Relaxed structures: In0.75Al0.25As0.75P0.25/In0.5625Ga0.4375As on In0.6875Ga0.3125As(001)

Each layer is strained to the substrate's lattice, and an alloy is one quasirandom cell.

Bulk In0.75Al0.25As0.75P0.25, strained in its (001) plane (4 Al, 12 As, 12 In and 4 P atoms), relaxed in r2SCAN+rVV10:
32
Lattice="8.4146 0 0 0 8.4146 0 0 0 11.7932" pbc="T T T"
Al 4.234 0.015 0.695
Al 4.273 4.192 0.74
In 8.351 4.224 0.694
In 8.393 8.394 0.66
As 2.198 0.003 2.082
As 2.204 4.205 2.105
P 6.204 4.213 2.129
As 6.218 8.407 2.113
In 6.26 2.131 3.611
In 6.257 6.282 3.629
In 2.154 2.09 3.664
In 2.162 6.325 3.683
As 8.394 2.111 5.113
As 8.385 6.302 5.147
As 4.231 2.007 5.262
As 4.246 6.41 5.295
Al 4.28 0.016 6.713
In 8.34 0.019 6.684
In 4.268 4.196 6.707
In 8.342 4.187 6.696
As 2.101 4.216 8.142
As 2.203 8.406 8.053
P 6.203 0.097 8.153
P 6.299 4.111 8.24
Al 6.26 2.089 9.537
In 2.16 2.087 9.625
In 6.292 6.329 9.573
In 2.12 6.328 9.656
As 8.296 2.099 10.928
P 8.391 6.31 11.017
As 4.336 2.111 11.129
As 4.234 6.303 11.217

A superlattice of the two layers (6 Al, 43 As, 11 Ga, 31 In and 5 P atoms), relaxed in r2SCAN:
96
Lattice="8.4146 0 0 0 8.4146 0 0 0 35.2084" pbc="T T T"
In 0 8.39 0.6
Al 4.263 4.226 0.712
In 8.368 4.232 0.73
Al 4.22 8.396 0.652
As 6.225 8.391 2.048
As 2.223 4.222 2.112
P 6.191 4.229 2.107
As 2.2 8.403 2.056
In 2.165 2.085 3.635
In 6.251 2.12 3.559
In 6.259 6.293 3.607
In 2.165 6.334 3.684
As 8.389 2.111 5.067
As 8.382 6.303 5.13
As 4.239 2.002 5.235
As 4.255 6.415 5.281
Al 4.283 0.018 6.693
In 8.34 0.027 6.651
In 4.269 4.193 6.683
In 8.342 4.18 6.667
As 2.202 8.409 8.022
P 6.206 0.098 8.123
As 2.099 4.216 8.122
P 6.303 4.112 8.218
Al 6.263 2.084 9.504
In 2.16 2.081 9.601
In 2.117 6.336 9.632
In 6.295 6.334 9.55
As 8.292 2.075 10.898
P 8.389 6.333 11
As 4.342 2.105 11.092
As 4.236 6.309 11.192
In 8.344 4.217 12.419
Al 4.239 0.023 12.467
Al 4.279 4.185 12.49
In 8.383 8.401 12.474
As 2.191 4.188 13.814
As 2.219 0.019 13.869
As 6.192 0.008 13.931
P 6.217 4.199 13.868
In 2.155 2.126 15.435
In 6.253 2.166 15.423
In 6.247 6.248 15.384
In 2.171 6.289 15.396
As 8.405 6.317 16.85
As 8.409 2.094 16.907
As 4.223 6.215 17.036
As 4.207 2.206 17.073
In 8.401 4.228 18.413
Ga 4.22 4.229 18.479
In 4.228 8.404 18.511
In 8.383 8.389 18.455
As 6.233 4.207 19.925
As 2.182 4.288 19.861
As 2.084 8.321 20.008
As 6.321 0.005 20.091
Ga 2.114 6.251 21.337
Ga 6.298 6.256 21.344
In 2.109 2.151 21.392
Ga 6.298 2.163 21.367
As 4.207 6.217 22.7
As 8.411 6.203 22.682
As 4.32 2.196 22.821
As 8.296 2.204 22.806
Ga 4.242 4.246 24.185
Ga 8.376 4.244 24.181
In 4.245 8.375 24.209
In 8.369 8.372 24.208
As 2.101 4.213 25.479
As 6.311 4.315 25.599
As 2.108 0.007 25.692
As 6.297 8.309 25.813
In 2.12 2.177 27.147
In 2.118 6.25 27.142
Ga 6.3 6.249 27.145
In 6.3 2.166 27.156
As 4.317 6.191 28.616
As 8.307 6.281 28.559
As 0.005 2.118 28.682
As 4.208 2.223 28.738
Ga 4.251 4.247 30.142
In 4.243 8.376 30.104
In 8.376 4.242 30.19
In 8.373 8.366 30.156
As 2.226 4.324 31.545
As 2.126 8.296 31.635
As 6.282 0.001 31.747
As 6.192 4.21 31.675
In 2.17 2.133 33.008
Ga 2.173 6.277 33.038
Ga 6.248 2.125 33.062
Ga 6.253 6.294 33.053
As 0.007 6.264 34.287
As 8.33 2.147 34.364
As 4.213 6.298 34.504
As 4.294 2.117 34.581
